Relaxed structures from a DFT study of the aqueous equilibrium [Ti(OH)(H2O)5]²⁺ ⇌ [Ti(OH)2(H2O)4]⁺ + H⁺

They can include metastable forms and fragments. Learned potentials proposed many of the starting structures.

A dissolved species (11 H, 6 O and 1 Ti atoms, charge +2, doublet), relaxed in B3LYP-D4 in a continuum of water:
18
pbc="F F F"
Ti -0.166 -0.287 0.339
O -0.917 -1.212 1.713
O 1.551 0.377 1.381
O -1.225 1.499 0.95
O 0.611 1.114 -1.175
O 1.004 -1.817 -0.508
O -1.607 -0.691 -1.144
H -1.136 -1.01 2.635
H 2.429 -0.002 1.21
H 1.684 1.315 1.595
H -1.041 2.313 0.452
H -2.192 1.443 1.025
H 1.561 1.315 -1.184
H 0.347 0.994 -2.102
H 0.747 -2.271 -1.329
H 1.976 -1.788 -0.493
H -1.433 -1.298 -1.883
H -2.192 0.007 -1.483

A dissolved species (9 H, 5 O and 1 Ti atoms, charge +2, doublet), relaxed in B3LYP-D4 in a continuum of water:
15
pbc="F F F"
Ti -0.199 -0.127 0.084
O -0.669 1.518 -1.078
O 0.154 -1.069 -1.731
O 1.368 -1.305 0.757
O 0.526 1.267 1.426
O -1.717 -0.812 0.754
H -1.017 1.477 -1.984
H -0.282 -0.83 -2.566
H 1.758 -1.247 1.645
H 0.235 2.192 1.484
H -2.493 -0.402 1.168
H 0.491 -1.976 -1.82
H 1.04 1.061 2.225
H 1.616 -2.165 0.379
H -0.812 2.418 -0.742

A dissolved species (13 H, 7 O and 1 Ti atoms, charge +2, doublet), relaxed in B3LYP-D4 in a continuum of water:
21
pbc="F F F"
Ti -0.28 -0.12 -0.206
O -1.776 -0.731 -1.153
O 1.964 -0.12 -0.348
O 0.523 1.205 1.445
O -0.084 1.645 -1.378
O -0.103 -1.615 1.263
O 0.482 -1.67 -1.687
O -1.945 0.838 0.936
H -2.637 -0.299 -1.052
H 2.455 0.644 -0.007
H 2.346 -0.317 -1.219
H 0.922 2.051 1.183
H 1.145 0.798 2.07
H -0.519 2.467 -1.096
H 0.779 1.898 -1.745
H -0.369 -1.461 2.184
H 0.648 -2.229 1.282
H -0.295 -2.11 -2.068
H 1.054 -2.38 -1.351
H -2.702 0.283 1.185
H -1.609 1.224 1.762

A dissolved species (11 H, 6 O and 1 Ti atoms, charge +2, doublet), relaxed in B3LYP-D4 in a continuum of water:
18
pbc="F F F"
Ti -0.337 -0.174 -0.303
O -1.609 -0.94 -1.357
O 0.185 1.421 -1.578
O -0.619 -1.656 1.23
O -1.565 1.172 0.757
O 1.308 -1.275 -1.053
O 1.218 0.543 1.098
H -1.882 -1.854 -1.526
H -0.093 2.333 -1.39
H 1.066 1.473 -1.985
H 0.111 -1.808 1.854
H -1.426 -1.606 1.77
H -1.739 1.063 1.707
H -1.567 2.127 0.576
H 1.798 -1.901 -0.495
H 1.952 -0.873 -1.659
H 1.061 1.376 1.572
H 2.136 0.58 0.783

A dissolved species (11 H, 6 O and 1 Ti atoms, charge +2, doublet), relaxed in B3LYP-D4 in a continuum of water:
18
pbc="F F F"
Ti -0.12 -0.113 0.443
O 0.516 0.468 -1.587
O -0.419 -0.471 2.201
O -2.043 -0.519 -0.315
O 0.443 -2.041 -0.187
O 1.934 0.403 0.869
O -0.648 1.933 0.516
H 0.604 -0.222 -2.265
H 0.084 1.224 -2.017
H -0.196 -0.028 3.033
H -2.244 -1.344 -0.789
H -2.587 0.178 -0.719
H -0.14 -2.605 -0.723
H 1.356 -2.255 -0.44
H 2.49 -0.268 1.298
H 2.464 0.765 0.139
H 0.002 2.641 0.371
H -1.498 2.254 0.171

A dissolved species (9 H, 5 O and 1 Ti atoms, charge +2, doublet), relaxed in B3LYP-D4 in a continuum of water:
15
pbc="F F F"
Ti -0.118 0.071 -0.208
O 1.5 1.222 0.348
O -1.257 -1.601 0.25
O -1.036 0.9 1.456
O -0.841 0.794 -1.683
O 1.311 -1.314 -0.789
H -0.695 1.636 -2.144
H 2.218 -1.094 -1.058
H 2.396 1.153 -0.021
H -0.816 1.773 1.823
H -1.179 -2.459 -0.199
H 1.459 2.024 0.896
H -1.931 0.67 1.756
H -2.121 -1.572 0.694
H 1.11 -2.205 -1.121

A dissolved species (11 H, 6 O and 1 Ti atoms, charge +2, doublet), relaxed in B3LYP-D4 in a continuum of water:
18
pbc="F F F"
Ti 0.179 -0.086 -0.418
O 0.629 -1.942 0.472
O -0.747 0.328 1.528
O 2.027 0.605 0.311
O 0.636 -0.488 -2.131
O -1.865 -0.686 -0.835
O -0.362 1.931 -0.766
H -0.065 -2.522 0.828
H 1.422 -2.081 1.016
H -0.813 1.247 1.837
H -0.488 -0.205 2.298
H 2.573 0.085 0.924
H 2.172 1.542 0.526
H 0.229 -0.384 -3.004
H -2.47 -0.747 -0.077
H -1.994 -1.501 -1.349
H -1.278 2.236 -0.658
H 0.214 2.669 -0.504

A dissolved species with 12 outer waters (35 H, 18 O and 1 Ti atoms, charge +2, doublet), relaxed in B3LYP-D4 in a continuum of water:
54
pbc="F F F"
Ti -0.441 -0.705 1.513
O -1.121 -1.235 3.152
O 1.16 0.426 2.277
O -1.549 1.097 1.345
O 0.372 -0.118 -0.494
O 0.907 -2.332 1.314
O -1.972 -1.7 0.438
H -1.554 -2.077 3.357
H 2.068 0.105 2.038
H 1.099 1.41 2.174
H -1.014 1.887 1.607
H -1.932 1.324 0.454
H 1.271 -0.441 -0.751
H -0.198 -0.235 -1.294
H 0.876 -2.884 0.481
H 1.848 -2.06 1.439
H -1.827 -2.164 -0.441
H -2.83 -1.253 0.377
O -3.476 -4.365 -2.975
H -4.361 -3.967 -2.954
H -3.339 -4.602 -3.906
O -1.523 -2.764 -1.921
H -1.497 -1.897 -2.387
H -2.235 -3.309 -2.338
O 0.77 -3.803 -0.904
H -0.027 -3.454 -1.375
H 1.514 -3.636 -1.503
O 0.528 5.285 3.255
H 1.413 5.681 3.281
H -0.044 5.992 2.916
O 0.401 2.687 -0.917
H 0.533 1.72 -0.793
H 1.04 2.955 -1.595
O -4.498 3.396 -1.553
H -4.389 4.087 -2.226
H -4.786 3.875 -0.759
O -2.272 1.851 -1.147
H -1.464 2.403 -1.221
H -3.046 2.448 -1.293
O -1.301 -0.163 -2.675
H -1.807 0.575 -2.25
H -0.911 0.207 -3.481
O 2.89 -0.874 -1.246
H 2.952 -1.739 -1.682
H 3.32 -0.25 -1.853
O 3.281 -0.984 1.488
H 4.175 -1.132 1.877
H 3.385 -0.906 0.515
O 5.711 -1.4 2.697
H 6.195 -2.174 2.367
H 6.336 -0.664 2.6
O 0.394 2.947 1.817
H 0.455 3.808 2.295
H 0.521 3.123 0.859

A dissolved species with 12 outer waters (35 H, 18 O and 1 Ti atoms, charge +2, doublet), relaxed in B3LYP-D4 in a continuum of water:
54
pbc="F F F"
Ti -0.875 -0.718 0.982
O -1.441 -2.088 2.136
O 0.754 -0.036 2.096
O -2.112 0.767 2.008
O -0.393 0.969 -0.311
O 0.36 -1.938 -0.169
O -2.474 -1.064 -0.381
H -1.704 -2.974 1.842
H 1.663 -0.041 1.694
H 0.621 0.842 2.546
H -2.826 1.102 1.411
H -2.56 0.347 2.789
H 0.502 0.908 -0.756
H -1.043 1.239 -1.011
H 0.513 -1.745 -1.13
H 1.213 -2.305 0.185
H -2.256 -1.1 -1.349
H -3.178 -0.38 -0.292
O 0.868 -1.182 -2.714
H 1.453 -1.711 -3.277
H 1.385 -0.388 -2.433
O -2.218 1.668 -2.18
H -2.02 2.384 -2.802
H -2.169 0.825 -2.69
O -3.052 -0.845 3.955
H -2.625 -0.743 4.819
H -2.479 -1.474 3.451
O 0.334 3.527 0.618
H -0.03 2.665 0.312
H -0.372 4.173 0.457
O 3.138 -0.212 0.866
H 3.956 0.074 1.3
H 3.177 -1.199 0.808
O 2.041 0.877 -1.41
H 2.553 0.525 -0.644
H 2.249 1.843 -1.461
O 2.402 3.584 -1.245
H 1.665 3.697 -0.599
H 2.142 4.105 -2.02
O -0.023 2.326 3.144
H 0.197 2.914 2.389
H -0.908 1.984 2.901
O 3.932 -4.274 -1.352
H 3.298 -4.576 -2.022
H 4.574 -3.741 -1.847
O -1.82 -0.897 -2.997
H -2.206 -1.448 -3.695
H -0.841 -1.031 -3.037
O 2.745 -2.875 0.651
H 3.186 -3.4 -0.067
H 2.783 -3.422 1.451
O -3.861 1.285 -0.02
H -3.427 1.626 -0.836
H -4.791 1.551 -0.062

A dissolved species with 12 outer waters (35 H, 18 O and 1 Ti atoms, charge +2, doublet), relaxed in B3LYP-D4 in a continuum of water:
54
pbc="F F F"
Ti -1.084 -0.828 0.729
O -2.028 -1.945 1.811
O 0.451 -0.289 2.095
O -2.227 0.883 1.311
O 0.019 0.835 -0.573
O 0.347 -2.194 -0.037
O -2.141 -1.175 -1.076
H -2.636 -1.728 2.558
H 1.345 -0.597 1.819
H 0.591 0.606 2.493
H -1.702 1.718 1.336
H -3.061 1.092 0.803
H -0.016 1.679 -0.062
H -0.372 1.051 -1.455
H 0.288 -2.411 -1.003
H 1.286 -2.005 0.191
H -1.629 -1.673 -1.758
H -2.651 -0.479 -1.564
O 1.095 -0.448 -3.792
H 1.75 -0.234 -3.083
H 1.596 -0.519 -4.618
O -3.768 -1.283 3.842
H -3.907 -0.323 3.809
H -3.406 -1.445 4.727
O -0.306 -2.455 -2.625
H -0.368 -3.277 -3.135
H 0.212 -1.813 -3.173
O -0.796 1.415 -3.134
H -0.535 2.301 -3.43
H -0.147 0.79 -3.542
O 2.769 -1.146 0.865
H 3.487 -1.818 0.972
H 2.888 -0.714 -0.013
O -4.428 1.414 -0.099
H -4.11 1.289 -1.024
H -4.699 2.342 -0.042
O 2.505 0.205 -1.513
H 1.651 0.524 -1.124
H 3.058 0.995 -1.609
O -0.402 2.916 1.132
H 0.245 2.816 1.872
H -0.502 3.865 0.963
O -3.341 0.757 -2.528
H -2.474 1.069 -2.891
H -3.868 0.461 -3.285
O 1.292 2.103 3.061
H 2.229 1.85 2.847
H 1.263 2.293 4.011
O 3.707 1.124 2.331
H 4.212 1.665 1.704
H 3.44 0.326 1.821
O 4.722 -3.007 1.284
H 5.6 -2.732 0.974
H 4.559 -3.849 0.83

A dissolved species with 12 outer waters (35 H, 18 O and 1 Ti atoms, charge +2, doublet), relaxed in B3LYP-D4 in a continuum of water:
54
pbc="F F F"
Ti -0.477 -1.516 0.305
O -1.377 -2.718 1.449
O 0.879 -0.766 1.719
O -1.866 0 0.803
O 0.388 -0.182 -1.09
O 1.031 -2.894 -0.286
O -1.627 -2.147 -1.425
H -1.573 -2.505 2.374
H 1.81 -1.061 1.57
H 0.897 0.229 1.846
H -1.659 0.964 0.694
H -2.798 -0.142 0.502
H 1.351 0.064 -1.068
H -0.111 0.559 -1.531
H 1.065 -3.187 -1.21
H 1.955 -2.618 -0.02
H -2.365 -2.728 -1.134
H -2.075 -1.411 -1.916
O 5.586 -2.769 1.528
H 6.114 -2.137 2.04
H 6.172 -3.042 0.803
O -4.34 -0.633 -0.136
H -4.3 -1.614 -0.026
H -5.169 -0.34 0.272
O 3.268 2.486 0.747
H 3.208 3.374 0.364
H 2.415 2.353 1.235
O 0.917 1.873 1.966
H 0.17 2.211 1.419
H 0.744 2.171 2.892
O -1.091 1.749 -2.188
H -0.819 2.225 -3.009
H -1.88 1.199 -2.409
O 3.008 0.433 -0.972
H 3.478 0.585 -1.806
H 3.156 1.245 -0.413
O 3.193 -1.738 0.67
H 3.345 -0.99 0.046
H 4.073 -2.081 0.956
O -3.086 -0.101 -2.495
H -3.604 -0.252 -3.3
H -3.716 -0.184 -1.74
O 0.515 2.606 4.579
H -0.292 2.211 4.948
H 0.401 3.56 4.715
O -1.199 2.574 0.355
H -1.175 2.453 -0.629
H -1.842 3.275 0.537
O -0.323 3.084 -4.461
H 0.577 2.859 -4.746
H -0.308 4.047 -4.346
O -3.649 -3.275 0.079
H -4.086 -4.131 0.201
H -2.91 -3.229 0.738

A dissolved species with 12 outer waters (35 H, 18 O and 1 Ti atoms, charge +2, doublet), relaxed in B3LYP-D4 in a continuum of water:
54
pbc="F F F"
Ti 0.556 -1.671 0.679
O -0.212 -2.238 2.257
O 2.396 -1.034 1.541
O -0.286 0.296 0.975
O 1.377 -0.766 -1.162
O 1.553 -3.434 0.097
O -1.069 -2.279 -0.563
H -0.95 -1.851 2.75
H 3.205 -1.512 1.241
H 2.563 -0.063 1.537
H -0.625 0.788 0.176
H -1.012 0.342 1.663
H 1.484 0.219 -1.223
H 0.97 -1.052 -2.022
H 1.274 -3.803 -0.776
H 2.541 -3.397 0.132
H -0.835 -3.039 -1.141
H -1.488 -1.608 -1.166
O -5.286 3.74 3.333
H -5.436 3.631 4.286
H -5.557 4.654 3.148
O -1.99 -0.485 -2.347
H -1.735 0.403 -1.983
H -2.92 -0.425 -2.612
O 1.715 1.924 -1.293
H 2.006 2.057 -0.361
H 2.423 2.267 -1.859
O 4.154 -2.748 0.375
H 4.331 -2.299 -0.491
H 4.961 -3.22 0.628
O -2.493 3.763 -0.139
H -2.569 3.601 0.833
H -2.102 4.646 -0.219
O -2.195 0.491 2.8
H -2.454 1.445 2.745
H -2.991 -0.003 2.551
O -1.041 1.724 -1.163
H -1.534 2.52 -0.834
H -0.126 2.005 -1.376
O -2.74 3.168 2.545
H -2.123 3.674 3.097
H -3.644 3.413 2.868
O 0.295 -4.024 -2.219
H 0.341 -3.286 -2.871
H 0.108 -4.833 -2.718
O 2.068 1.671 1.403
H 2.165 2.31 2.125
H 1.134 1.357 1.43
O 0.228 -1.587 -3.47
H -0.653 -1.175 -3.296
H 0.544 -1.225 -4.312
O 4.036 -1.38 -1.942
H 4.521 -0.541 -1.97
H 3.119 -1.132 -1.688

A dissolved species with 12 outer waters (35 H, 18 O and 1 Ti atoms, charge +2, doublet), relaxed in B3LYP-D4 in a continuum of water:
54
pbc="F F F"
Ti -0.379 -0.913 0.815
O -1.457 -1.718 2.135
O 1.188 -0.589 2.194
O -1.212 1.038 1.169
O 0.934 0.076 -0.538
O 0.618 -2.683 0.149
O -1.72 -1.272 -0.737
H -1.163 -1.84 3.05
H 1.993 -1.12 1.981
H 1.484 0.341 2.412
H -0.973 1.783 0.561
H -2.203 1.054 1.208
H 1.348 0.956 -0.33
H 0.775 0.052 -1.517
H 0.541 -2.832 -0.82
H 1.578 -2.691 0.394
H -1.38 -1.818 -1.487
H -2.395 -0.631 -1.085
O -4.143 -1.477 2.125
H -3.162 -1.64 2.122
H -4.512 -2.125 1.506
O -3.926 0.987 1.095
H -4.477 1.641 1.551
H -4.133 0.1 1.5
O -0.716 3.102 -0.553
H -1.217 3.914 -0.384
H -1.027 2.762 -1.43
O 0.388 0.018 -3.181
H -0.341 0.689 -3.187
H 1.069 0.351 -3.785
O 2.013 1.897 2.659
H 1.98 2.244 1.731
H 1.374 2.431 3.156
O -0.158 -2.582 -2.507
H 0.098 -1.736 -2.943
H -0.345 -3.217 -3.214
O 1.863 2.518 0.029
H 1.013 2.944 -0.23
H 2.581 2.938 -0.502
O 3.957 -4.265 2.926
H 4.716 -3.995 3.468
H 4.255 -5.071 2.475
O 3.062 -2.325 1.242
H 3.801 -1.989 0.713
H 3.439 -3.027 1.831
O -3.551 0.52 -1.529
H -4.344 0.175 -1.966
H -3.83 0.797 -0.619
O -1.586 1.867 -2.829
H -2.379 1.419 -2.441
H -1.913 2.4 -3.569
O 3.899 3.691 -1.403
H 3.905 3.433 -2.339
H 4.77 3.421 -1.072
